Relaxed point defects in LaBi15W8O48 (P1)

Each is one defect in a periodic cell, named by the atoms that it adds and removes. Nearby atoms may have rearranged, and its site needn't be the most stable one. Unless it was free, the lattice is the bulk crystal's, which may come from another functional.

O in place of one La atom (Bi30LaO97W16, charge -4, atomic moments summing to 0.9 μB), loosely relaxed in r2SCAN+rVV10:
144
Lattice="-10.8528 0.0069 -0.0082 -0.0083 -0.0165 -10.8533 0.0105 -16.3984 -0.0247" pbc="T T T"
W -10.83 -12.343 -10.857
La -8.201 -9.77 -10.845
Bi -2.64 -9.478 -10.843
Bi -5.425 -7.052 -10.829
W -2.697 -4.07 -10.843
O -10.617 -14.215 -10.741
O -5.883 -10.619 -10.602
O -8.564 -5.88 -10.614
O -5.02 -14.218 -10.526
O -3.048 -5.842 -10.459
O -7.817 -2.289 -10.457
O -2.425 -2.234 -10.455
O -0.128 -10.533 -10.435
O -6.958 -12.816 -9.55
O -1.572 -12.602 -9.591
O -9.801 -3.796 -9.575
O -4.398 -3.747 -9.562
O -9.422 -16.389 -9.468
O -6.733 -16.367 -9.468
O -9.586 -8.24 -9.494
O -1.275 -16.378 -9.423
O -4.086 -8.31 -9.446
O -1.409 -8.227 -9.43
O -4.037 -0.071 -9.417
O -6.792 -8.169 -9.297
O -9.662 -12.44 -9.182
O -4.214 -12.093 -9.204
O -7.036 -4.38 -9.064
O -1.641 -4.217 -9.001
O -7.94 -10.555 -8.491
Bi -5.308 -15.113 -8.258
Bi -10.715 -15.124 -8.222
W -8.122 -12.37 -8.163
W -2.727 -12.322 -8.163
Bi -2.879 -7.01 -8.155
Bi -8.358 -6.915 -8.205
W -5.481 -4.113 -8.168
W -0.055 -4.039 -8.16
Bi -8.037 -1.257 -8.218
Bi -2.596 -1.272 -8.222
Bi -5.685 -9.615 -8.11
Bi -0.063 -9.454 -8.084
O -2.374 -10.539 -7.863
O -5.017 -5.869 -7.908
O -10.611 -5.818 -7.862
O -3.024 -14.178 -7.818
O -8.311 -14.198 -7.658
O -5.775 -2.313 -7.682
O -0.253 -2.211 -7.727
O -1.105 -12.636 -6.862
O -6.578 -12.224 -6.879
O -9.626 -8.138 -6.864
O -9.221 -3.819 -6.839
O -3.813 -3.847 -6.811
O -1.363 -16.305 -6.745
O -4.202 -8.259 -6.698
O -1.449 -8.218 -6.702
O -9.531 -0.004 -6.716
O -6.813 -0.015 -6.714
O -4.097 -0.045 -6.734
O -6.974 -7.587 -6.564
O -3.893 -12.114 -6.487
O -9.336 -11.976 -6.543
O -6.983 -9.052 -6.491
O -6.599 -4.447 -6.352
O -1.126 -4.247 -6.323
Bi -2.856 -15.065 -5.585
Bi -8.176 -15.101 -5.519
W -10.806 -12.286 -5.488
Bi -10.742 -6.987 -5.461
Bi -5.508 -1.285 -5.499
Bi -0.105 -1.235 -5.487
W -5.398 -12.295 -5.432
Bi -2.721 -9.504 -5.431
W -8.127 -4.103 -5.435
W -2.676 -4.062 -5.427
O -5.257 -14.191 -5.294
Bi -5.329 -6.89 -5.311
O -0.442 -10.531 -5.157
O -10.419 -14.098 -5.095
O -2.957 -5.853 -5.04
O -8.603 -5.835 -5.029
O -7.792 -2.3 -5.015
O -2.437 -2.231 -5.032
O -5.397 -10.563 -4.878
O -7.007 -12.567 -4.158
O -1.522 -12.673 -4.127
O -4.362 -3.801 -4.131
O -9.807 -3.738 -4.123
O -6.701 -16.388 -4.005
O -4.002 -16.383 -4.043
O -1.308 -16.328 -4.042
O -9.59 -8.2 -4.007
O -4.017 -8.213 -3.979
O -1.407 -8.222 -4.022
O -9.455 -0.035 -4.004
O -6.631 -8.03 -3.893
O -4.194 -12.461 -3.759
O -9.638 -11.985 -3.75
O -6.993 -4.385 -3.621
O -1.615 -4.237 -3.578
Bi -0.061 -9.502 -2.866
Bi -10.731 -15.087 -2.821
Bi -5.287 -15.115 -2.811
W -8.144 -12.293 -2.761
Bi -8.224 -7.017 -2.786
Bi -8.033 -1.261 -2.783
Bi -2.592 -1.234 -2.794
W -2.686 -12.359 -2.748
Bi -5.552 -9.466 -2.747
Bi -2.772 -6.958 -2.714
W -5.445 -4.098 -2.722
W -0.043 -4.046 -2.713
O -2.519 -10.527 -2.628
O -8.487 -14.118 -2.396
O -7.707 -10.527 -2.379
O -4.987 -5.862 -2.399
O -10.566 -5.824 -2.386
O -5.738 -2.284 -2.301
O -0.304 -2.228 -2.27
O -2.873 -14.187 -2.217
O -1.074 -12.385 -1.451
O -6.524 -12.695 -1.444
O -9.537 -8.271 -1.365
O -9.207 -3.765 -1.432
O -3.789 -3.788 -1.393
O -1.363 -16.37 -1.312
O -6.783 -16.319 -1.333
O -1.338 -8.265 -1.308
O -9.51 -0.022 -1.312
O -4.095 -0.008 -1.303
O -6.769 -8.189 -1.238
O -4.012 -8.22 -1.243
O -3.907 -12.075 -1.051
O -9.245 -12.009 -0.98
O -6.564 -4.37 -0.922
O -1.133 -4.287 -0.873
Bi -8.249 -15.066 -0.14
Bi -2.769 -15.078 -0.097
Bi -10.753 -6.98 -0.097
Bi -0.095 -1.255 -0.073
Bi -5.502 -1.237 -0.068
W -5.401 -12.373 -0.034
W -8.111 -4.082 -0.036

O in place of one Bi atom (Bi29La2O97W16, charge +1), loosely relaxed in r2SCAN+rVV10:
144
Lattice="-10.8528 0.0069 -0.0082 -0.0083 -0.0165 -10.8533 0.0105 -16.3984 -0.0247" pbc="T T T"
W -8.111 -4.135 -10.853
W -2.679 -4.144 -10.842
O -5.894 -10.557 -10.559
O -8.582 -5.928 -10.571
O -5.095 -14.115 -10.47
O -3.051 -5.94 -10.472
O -10.563 -14.115 -10.43
O -7.801 -2.346 -10.398
O -2.378 -2.349 -10.406
O -7.09 -12.632 -9.598
O -1.603 -12.415 -9.629
O -4.351 -3.847 -9.559
O -1.328 -16.401 -9.456
O -6.948 -8.251 -9.47
O -4.068 -8.319 -9.504
O -9.8 -3.845 -9.538
O -6.747 -16.363 -9.445
O -9.826 -8.273 -9.411
O -1.21 -8.22 -9.392
O -9.482 -0.045 -9.427
O -4.026 -0.026 -9.427
O -9.693 -11.956 -9.135
O -4.279 -11.997 -9.107
O -6.979 -4.473 -9.035
O -1.597 -4.442 -8.989
O -0.127 -8.67 -8.714
Bi -10.773 -15.123 -8.238
Bi -5.306 -15.114 -8.238
W -8.2 -12.33 -8.208
W -2.719 -12.215 -8.205
Bi -5.6 -9.504 -8.249
Bi -2.961 -6.989 -8.208
W -5.445 -4.086 -8.157
Bi -8.056 -1.263 -8.192
Bi -2.624 -1.292 -8.184
Bi -8.21 -6.997 -8.069
W -0.039 -4.114 -8.124
O -7.727 -10.537 -7.909
O -8.532 -14.11 -7.772
O -2.952 -14.057 -7.809
O -2.427 -10.467 -7.774
O -4.891 -5.911 -7.841
O -5.73 -2.299 -7.8
O -10.441 -5.858 -7.729
O -0.34 -2.302 -7.718
O -6.501 -12.649 -6.888
O -1.037 -12.499 -6.883
O -4.099 -8.268 -6.791
O -6.74 -8.162 -6.81
O -9.189 -3.774 -6.818
O -3.795 -3.794 -6.816
O -6.808 -16.366 -6.738
O -4.096 -16.394 -6.747
O -1.4 -16.39 -6.735
O -9.446 -8.177 -6.711
O -1.534 -7.858 -6.653
O -9.544 -0.033 -6.718
O -3.847 -12.075 -6.38
O -6.519 -4.396 -6.372
O -9.208 -11.993 -6.341
O -1.15 -4.372 -6.303
Bi -2.532 -9.44 -5.621
Bi -10.727 -6.893 -5.555
Bi -8.242 -15.141 -5.518
Bi -2.796 -15.102 -5.545
W -10.812 -12.279 -5.486
W -5.394 -12.325 -5.504
La -8.226 -9.723 -5.512
Bi -5.394 -7.006 -5.465
W -8.063 -4.098 -5.455
Bi -0.115 -1.287 -5.495
Bi -5.514 -1.244 -5.471
W -2.699 -4.088 -5.417
O -5.859 -10.55 -5.198
O -10.557 -14.083 -5.088
O -0.214 -10.478 -5.065
O -8.429 -5.888 -5.14
O -5.105 -14.114 -5.009
O -3.123 -5.86 -5.045
O -7.758 -2.3 -5.007
O -2.403 -2.282 -4.995
O -7.073 -12.584 -4.168
O -1.631 -12.497 -4.177
O -4.094 -8.271 -4.092
O -6.783 -8.228 -4.065
O -9.751 -3.829 -4.126
O -4.355 -3.794 -4.082
O -6.725 -16.381 -4.023
O -1.318 -16.368 -4.024
O -9.492 -8.25 -3.995
O -1.355 -8.177 -4.02
O -9.455 -0.035 -4.009
O -4.036 -0.017 -4.005
O -4.273 -11.99 -3.672
O -9.708 -12.093 -3.634
O -6.996 -4.369 -3.611
O -1.564 -4.354 -3.599
Bi -2.837 -6.944 -2.87
Bi -10.749 -15.152 -2.802
Bi -5.324 -15.119 -2.8
W -8.161 -12.367 -2.755
W -2.744 -12.305 -2.777
Bi -5.542 -9.518 -2.815
Bi -0.072 -9.431 -2.777
Bi -8.158 -7.002 -2.796
Bi -8.034 -1.278 -2.775
Bi -2.637 -1.261 -2.783
W -5.46 -4.112 -2.702
W -0.016 -4.052 -2.733
O -3.044 -14.083 -2.379
O -7.817 -10.532 -2.438
O -10.468 -5.87 -2.369
O -5.069 -5.926 -2.391
O -8.409 -14.167 -2.349
O -2.335 -10.501 -2.337
O -0.301 -2.279 -2.31
O -5.746 -2.316 -2.243
O -1.032 -12.655 -1.486
O -6.463 -12.593 -1.453
O -4.039 -8.327 -1.37
O -6.743 -8.25 -1.385
O -3.773 -3.871 -1.381
O -9.205 -3.794 -1.386
O -6.818 -16.387 -1.3
O -1.378 -16.379 -1.307
O -9.476 -8.164 -1.297
O -1.346 -8.118 -1.3
O -9.539 -0.035 -1.286
O -4.099 -0.016 -1.282
O -9.179 -12.109 -0.898
O -3.828 -11.995 -0.937
O -6.564 -4.423 -0.894
O -1.109 -4.381 -0.892
Bi -2.557 -9.595 -0.256
Bi -10.726 -6.689 -0.321
Bi -5.382 -7.043 -0.163
Bi -8.237 -15.132 -0.085
Bi -2.781 -15.143 -0.061
W -10.83 -12.295 -0.083
La -8.224 -9.777 -0.059
Bi -5.523 -1.264 -0.051
W -5.377 -12.308 -0.042
O -0.237 -10.472 -0.025
Bi -0.095 -1.276 -0.036

O in place of one Bi atom (Bi29La2O97W16, charge +3), loosely relaxed in r2SCAN+rVV10:
144
Lattice="-10.8528 0.0069 -0.0082 -0.0083 -0.0165 -10.8533 0.0105 -16.3984 -0.0247" pbc="T T T"
W -8.128 -4.172 -10.827
W -2.716 -4.139 -10.827
O -8.568 -5.998 -10.631
O -5.068 -14.091 -10.486
O -5.874 -10.54 -10.547
O -3.11 -5.944 -10.456
O -10.554 -14.085 -10.423
O -2.372 -2.374 -10.376
O -7.825 -2.405 -10.327
O -7.06 -12.629 -9.608
O -1.561 -12.336 -9.637
O -9.829 -8.287 -9.463
O -6.926 -8.275 -9.491
O -4.068 -8.303 -9.529
O -4.377 -3.826 -9.508
O -6.751 -16.367 -9.445
O -1.341 -16.393 -9.441
O -1.205 -8.269 -9.41
O -9.795 -4.032 -9.447
O -9.482 -0.017 -9.425
O -4.046 -0.033 -9.427
O -9.654 -11.904 -9.161
O -4.239 -11.967 -9.115
O -6.978 -4.566 -9.043
O -1.61 -4.535 -8.948
O -0.112 -8.701 -8.763
Bi -5.53 -9.526 -8.281
Bi -2.95 -6.931 -8.297
Bi -10.783 -15.103 -8.231
Bi -5.325 -15.107 -8.242
W -8.177 -12.318 -8.225
W -2.685 -12.213 -8.214
Bi -2.639 -1.27 -8.162
Bi -8.074 -1.246 -8.166
Bi -8.108 -7.031 -8.135
W -0.077 -4.154 -8.05
W -5.477 -4.124 -8.128
O -2.908 -14.043 -7.866
O -7.653 -10.54 -7.911
O -8.518 -14.093 -7.788
O -4.875 -5.939 -7.838
O -0.377 -2.355 -7.779
O -2.416 -10.452 -7.713
O -5.836 -2.378 -7.71
O -10.473 -5.928 -7.493
O -6.471 -12.637 -6.882
O -1.003 -12.502 -6.907
O -9.335 -8.334 -6.815
O -3.994 -8.26 -6.811
O -6.665 -8.147 -6.846
O -3.847 -3.809 -6.773
O -9.258 -3.746 -6.778
O -4.102 -16.369 -6.747
O -1.406 -16.381 -6.728
O -6.808 -16.344 -6.736
O -9.557 -0.009 -6.708
O -1.447 -7.801 -6.634
O -3.791 -12.126 -6.377
O -9.185 -11.983 -6.358
O -6.673 -4.58 -6.361
O -1.169 -4.348 -6.252
Bi -2.488 -9.457 -5.672
Bi -10.553 -7.156 -5.645
Bi -8.244 -15.112 -5.516
Bi -2.795 -15.093 -5.525
W -10.793 -12.255 -5.504
W -5.348 -12.324 -5.508
La -8.063 -9.821 -5.515
Bi -5.302 -7.012 -5.49
Bi -0.118 -1.242 -5.455
W -8.145 -4.079 -5.418
W -2.722 -4.061 -5.385
Bi -5.505 -1.204 -5.447
O -5.736 -10.513 -5.24
O -10.542 -14.058 -5.079
O -0.238 -10.449 -5.13
O -8.862 -5.899 -5.121
O -7.75 -2.336 -5.075
O -5.109 -14.105 -4.981
O -3.146 -5.837 -4.997
O -2.443 -2.26 -4.975
O -7.065 -12.492 -4.202
O -1.612 -12.485 -4.189
O -9.417 -8.286 -4.103
O -3.995 -8.265 -4.08
O -6.724 -8.217 -4.077
O -1.129 -7.905 -4.083
O -4.398 -3.781 -4.066
O -9.761 -3.696 -4.061
O -6.747 -16.372 -4.011
O -4.03 -16.386 -4.021
O -1.327 -16.35 -4.016
O -9.483 -0.02 -4.015
O -9.699 -12.034 -3.653
O -4.248 -11.978 -3.678
O -7.043 -4.487 -3.657
O -1.582 -4.329 -3.572
Bi -2.835 -6.854 -2.883
Bi -10.757 -15.117 -2.799
Bi -5.339 -15.101 -2.789
W -8.154 -12.339 -2.776
W -2.72 -12.299 -2.787
Bi -5.476 -9.498 -2.811
Bi -0.051 -9.395 -2.78
Bi -8.109 -7.017 -2.792
Bi -2.649 -1.241 -2.752
W -5.518 -4.127 -2.713
W -0.038 -4.024 -2.696
Bi -8.07 -1.232 -2.729
O -8.384 -14.144 -2.397
O -3.037 -14.069 -2.386
O -7.815 -10.5 -2.446
O -2.295 -10.468 -2.378
O -5.052 -5.925 -2.399
O -10.448 -5.834 -2.379
O -5.824 -2.351 -2.262
O -0.373 -2.269 -2.232
O -6.443 -12.558 -1.468
O -1.022 -12.64 -1.493
O -4.04 -8.313 -1.374
O -9.482 -8.176 -1.382
O -6.74 -8.247 -1.4
O -1.342 -8.11 -1.36
O -3.822 -3.855 -1.35
O -1.384 -16.364 -1.292
O -9.265 -3.775 -1.311
O -9.544 -0.017 -1.289
O -6.856 -0.001 -1.264
O -4.118 -0.01 -1.27
O -3.808 -11.949 -0.956
O -9.152 -12.125 -0.918
O -6.607 -4.446 -0.917
O -1.158 -4.422 -0.879
Bi -10.715 -6.684 -0.359
Bi -2.547 -9.594 -0.313
Bi -5.384 -7.039 -0.168
Bi -8.25 -15.112 -0.068
W -10.807 -12.273 -0.1
W -5.357 -12.288 -0.059
O -0.18 -10.436 -0.107
La -8.215 -9.8 -0.088
Bi -2.787 -15.131 -0.047
Bi -5.532 -1.258 -0.038
Bi -0.105 -1.262 -0.017

O in place of one Bi atom (Bi29La2O97W16, charge -1), loosely relaxed in r2SCAN+rVV10:
144
Lattice="-10.8528 0.0069 -0.0082 -0.0083 -0.0165 -10.8533 0.0105 -16.3984 -0.0247" pbc="T T T"
W -8.105 -4.118 -10.849
O -0.153 -10.4 -10.676
O -5.85 -10.524 -10.633
O -8.492 -5.915 -10.516
O -3.078 -5.916 -10.5
O -2.377 -2.31 -10.491
O -5.11 -14.081 -10.4
O -10.6 -14.041 -10.426
O -7.84 -2.3 -10.425
O -1.607 -12.29 -9.652
O -7.11 -12.561 -9.62
O -9.433 -16.368 -9.463
O -6.721 -16.309 -9.463
O -9.544 -8.248 -9.453
O -6.8 -8.204 -9.463
O -4.099 -8.237 -9.477
O -1.407 -8.171 -9.471
O -9.796 -3.842 -9.55
O -4.335 -3.813 -9.547
O -4.032 -0.081 -9.409
O -1.307 -0.053 -9.399
O -9.712 -11.96 -9.087
O -4.288 -11.908 -9.136
O -7.006 -4.37 -9.036
O -1.606 -4.354 -9.022
Bi -2.603 -1.471 -8.358
Bi -10.768 -15.097 -8.255
Bi -5.19 -15.081 -8.241
O -2.981 -14.085 -8.186
W -8.176 -12.309 -8.191
W -2.756 -12.266 -8.245
Bi -5.523 -9.453 -8.184
Bi -0.146 -9.437 -8.18
Bi -8.218 -7.002 -8.206
Bi -2.848 -6.908 -8.237
W -5.457 -4.077 -8.155
Bi -7.997 -1.223 -8.214
W -0.041 -4.092 -8.138
O -7.775 -10.487 -7.912
O -8.543 -14.098 -7.795
O -10.506 -5.867 -7.786
O -5.046 -5.874 -7.822
O -5.718 -2.259 -7.787
O -2.409 -10.466 -7.742
O -0.365 -2.276 -7.744
O -6.524 -12.599 -6.915
O -1.04 -12.585 -6.934
O -9.514 -8.265 -6.783
O -6.741 -8.192 -6.783
O -9.226 -3.772 -6.827
O -3.796 -3.806 -6.808
O -6.754 -16.355 -6.728
O -4.049 -8.216 -6.745
O -1.348 -8.145 -6.746
O -3.917 -0.069 -6.689
O -9.63 -0.009 -6.7
O -1.603 -0.031 -6.687
O -3.852 -12.227 -6.455
O -9.237 -11.962 -6.348
O -6.56 -4.318 -6.348
O -1.149 -4.347 -6.313
O -2.763 -15.893 -6.035
Bi -8.232 -15.143 -5.5
W -5.382 -12.391 -5.511
W -0.002 -12.311 -5.501
La -8.115 -9.75 -5.466
Bi -2.621 -9.472 -5.532
Bi -5.4 -6.971 -5.51
Bi -10.714 -6.937 -5.527
W -8.111 -4.092 -5.447
W -2.693 -4.097 -5.411
Bi -5.526 -1.264 -5.377
Bi -0.14 -1.274 -5.381
O -5.753 -10.568 -5.2
O -0.309 -10.477 -5.191
O -8.476 -5.901 -5.165
O -10.479 -14.056 -5.058
O -3.09 -5.884 -5.059
O -5.326 -14.153 -5.035
O -7.805 -2.297 -4.97
O -2.404 -2.312 -4.944
O -7.153 -12.488 -4.235
O -1.608 -12.524 -4.192
O -9.529 -8.27 -4.052
O -1.402 -8.156 -4.053
O -9.793 -3.844 -4.143
O -4.397 -3.809 -4.118
O -6.793 -16.361 -4.018
O -6.79 -8.223 -4.049
O -4.115 -8.213 -4.045
O -9.467 -0.03 -4.011
O -4.198 -0.213 -3.879
O -1.251 -0.07 -3.911
O -4.288 -12.143 -3.704
O -9.741 -11.972 -3.639
O -7.04 -4.397 -3.609
O -1.588 -4.384 -3.581
Bi -5.269 -15.127 -2.858
Bi -10.823 -15.137 -2.822
W -8.188 -12.304 -2.782
W -2.734 -12.316 -2.803
Bi -5.519 -9.463 -2.77
Bi -0.149 -9.447 -2.79
Bi -8.211 -7.012 -2.795
Bi -2.845 -6.895 -2.835
Bi -8.065 -1.258 -2.752
Bi -2.644 -1.263 -2.783
W -5.494 -4.109 -2.721
W -0.02 -4.121 -2.716
O -7.778 -10.486 -2.466
O -2.412 -10.504 -2.454
O -8.44 -14.096 -2.383
O -10.473 -5.897 -2.38
O -5.069 -5.901 -2.405
O -2.905 -14.087 -2.272
O -5.784 -2.311 -2.282
O -0.247 -2.325 -2.262
O -6.482 -12.587 -1.473
O -0.993 -12.473 -1.483
O -9.499 -8.241 -1.368
O -6.738 -8.187 -1.373
O -3.787 -3.855 -1.408
O -9.187 -3.85 -1.399
O -9.514 -16.378 -1.324
O -1.345 -16.353 -1.263
O -6.8 -16.347 -1.317
O -4.044 -8.234 -1.316
O -1.345 -8.147 -1.335
O -4.062 -16.382 -1.246
O -3.846 -12.036 -0.978
O -9.173 -12.025 -0.893
O -6.548 -4.381 -0.888
O -1.128 -4.403 -0.899
Bi -8.199 -15.091 -0.107
W -5.381 -12.284 -0.076
W -10.808 -12.224 -0.06
Bi -2.611 -9.428 -0.092
Bi -5.407 -6.979 -0.093
Bi -10.706 -6.927 -0.113
Bi -0.05 -1.268 -0.072
Bi -5.514 -1.23 -0.06
Bi -2.748 -15.12 -0.04
La -8.165 -9.715 -0.035
W -2.682 -4.133 -0.024

O in place of one Bi atom (Bi29La2O97W16, charge -3), loosely relaxed in r2SCAN+rVV10:
144
Lattice="-10.8528 0.0069 -0.0082 -0.0083 -0.0165 -10.8533 0.0105 -16.3984 -0.0247" pbc="T T T"
Bi -5.414 -7.036 -10.858
W -8.119 -4.083 -10.862
Bi -2.529 -9.42 -10.798
La -8.264 -9.749 -10.725
O -5.864 -10.611 -10.586
O -5.11 -14.183 -10.505
O -8.464 -5.853 -10.527
O -3.184 -5.843 -10.541
O -10.592 -14.155 -10.449
O -2.39 -2.293 -10.427
O -7.848 -2.245 -10.449
O -7.064 -12.705 -9.601
O -1.598 -12.438 -9.629
O -1.449 -7.98 -9.615
O -9.794 -3.791 -9.551
O -1.342 -16.399 -9.463
O -9.461 -8.002 -9.458
O -4.372 -3.761 -9.538
O -6.75 -16.355 -9.448
O -6.781 -8.247 -9.373
O -4.096 -8.234 -9.416
O -9.486 -0.046 -9.427
O -4.035 -0.037 -9.441
O -9.658 -11.999 -9.167
O -4.292 -12.119 -9.126
O -1.585 -4.402 -9.052
O -9.764 -9.363 -9.048
O -7.038 -4.269 -9.028
Bi -10.785 -15.134 -8.26
Bi -5.31 -15.118 -8.268
W -8.171 -12.368 -8.21
W -2.733 -12.26 -8.219
Bi -2.716 -6.948 -8.199
Bi -8.042 -1.28 -8.224
Bi -2.644 -1.299 -8.216
Bi -5.455 -9.482 -8.128
Bi -8.116 -6.941 -8.059
W -5.473 -4.078 -8.146
W -0.044 -4.094 -8.148
O -7.611 -10.648 -7.853
O -8.544 -14.158 -7.776
O -2.921 -14.101 -7.813
O -2.558 -10.486 -7.824
O -5.136 -5.857 -7.841
O -10.463 -5.833 -7.775
O -0.363 -2.284 -7.729
O -5.74 -2.244 -7.701
O -6.497 -12.776 -6.867
O -1.049 -12.466 -6.911
O -4.108 -16.402 -6.751
O -9.241 -3.757 -6.803
O -3.819 -3.829 -6.819
O -1.414 -16.405 -6.741
O -6.823 -16.343 -6.746
O -6.682 -8.238 -6.746
O -4.036 -8.233 -6.712
O -9.321 -8.073 -6.655
O -1.384 -8.032 -6.71
O -9.558 -0.052 -6.723
O -3.859 -12.141 -6.393
O -9.204 -12.037 -6.35
O -1.175 -4.363 -6.335
O -6.577 -4.312 -6.325
Bi -2.492 -9.452 -5.607
Bi -10.731 -6.926 -5.56
Bi -8.263 -15.14 -5.537
Bi -2.802 -15.131 -5.529
W -5.4 -12.367 -5.493
W -10.818 -12.282 -5.508
La -8.238 -9.708 -5.511
Bi -5.547 -1.265 -5.514
Bi -0.12 -1.302 -5.508
Bi -5.374 -7.025 -5.436
W -8.116 -4.057 -5.421
W -2.713 -4.102 -5.421
O -5.887 -10.607 -5.223
O -10.592 -14.102 -5.126
O -0.178 -10.482 -5.118
O -5.084 -14.158 -4.986
O -3.115 -5.868 -5.039
O -8.469 -5.82 -5.048
O -2.42 -2.285 -5.015
O -7.81 -2.232 -5.009
O -7.079 -12.65 -4.169
O -1.635 -12.509 -4.216
O -4.389 -3.776 -4.124
O -9.802 -3.74 -4.122
O -1.328 -16.387 -4.037
O -6.754 -16.345 -4.029
O -9.541 -8.25 -3.982
O -4.119 -8.265 -4.008
O -6.812 -8.23 -4.001
O -1.399 -8.183 -4.011
O -9.483 -0.039 -4.018
O -4.034 -0.029 -4.007
O -9.716 -12.124 -3.662
O -4.291 -12.012 -3.682
O -7.043 -4.275 -3.582
O -1.605 -4.335 -3.608
Bi -10.766 -15.147 -2.813
Bi -5.309 -15.111 -2.819
W -8.17 -12.368 -2.761
W -2.742 -12.296 -2.798
Bi -2.84 -6.962 -2.792
Bi -8.033 -1.271 -2.796
Bi -2.639 -1.287 -2.79
Bi -5.56 -9.452 -2.694
Bi -0.117 -9.447 -2.719
Bi -8.237 -7.026 -2.726
W -5.476 -4.068 -2.718
W -0.045 -4.087 -2.723
O -7.811 -10.561 -2.481
O -3.029 -14.123 -2.409
O -2.343 -10.559 -2.369
O -10.486 -5.846 -2.429
O -5.091 -5.848 -2.406
O -8.458 -14.181 -2.349
O -0.354 -2.275 -2.266
O -5.744 -2.231 -2.301
O -1.026 -12.734 -1.514
O -6.493 -12.641 -1.472
O -1.352 -8.139 -1.355
O -9.235 -3.784 -1.393
O -3.801 -3.757 -1.419
O -6.835 -16.364 -1.305
O -1.394 -16.374 -1.323
O -9.547 -8.24 -1.304
O -6.761 -8.204 -1.31
O -4.049 -8.247 -1.266
O -9.567 -0.03 -1.299
O -4.103 -0.032 -1.29
O -3.844 -12.096 -0.97
O -9.198 -12.124 -0.916
O -1.165 -4.38 -0.913
O -6.553 -4.292 -0.897
Bi -8.269 -15.125 -0.102
Bi -2.804 -15.13 -0.103
W -10.844 -12.312 -0.107
W -5.382 -12.346 -0.07
O -0.336 -10.528 -0.123
Bi -10.809 -6.888 -0.064
Bi -5.555 -1.272 -0.091
Bi -0.119 -1.3 -0.073
W -2.714 -4.087 -0.019
